Relaxed surfaces of Bi2Ge2Se5 (P-3m1)

Miller indices refer to the conventional cell with roughly a = 4.1 Å, c = 16.8 Å. A slab's termination, or an adsorbate's site, needn't be the most stable one. Unless it was free, the lattice is the bulk crystal's, which may come from another functional.

A (0001) slab (Bi2Ge2Se5), relaxed in r2SCAN+rVV10 with the first 3 atoms held:
9
Lattice="4.0612 0 0 -2.0306 3.5171 0 0 0 27.9283" pbc="T T F"
Ge 2.031 1.172 12.376
Se 0 0 13.964
Ge 0 2.345 15.552
Se 2.031 1.172 7.236
Bi 0 0 8.821
Se 0 2.345 10.824
Se 2.031 1.172 17.105
Bi 0 0 19.107
Se 0 2.345 20.692
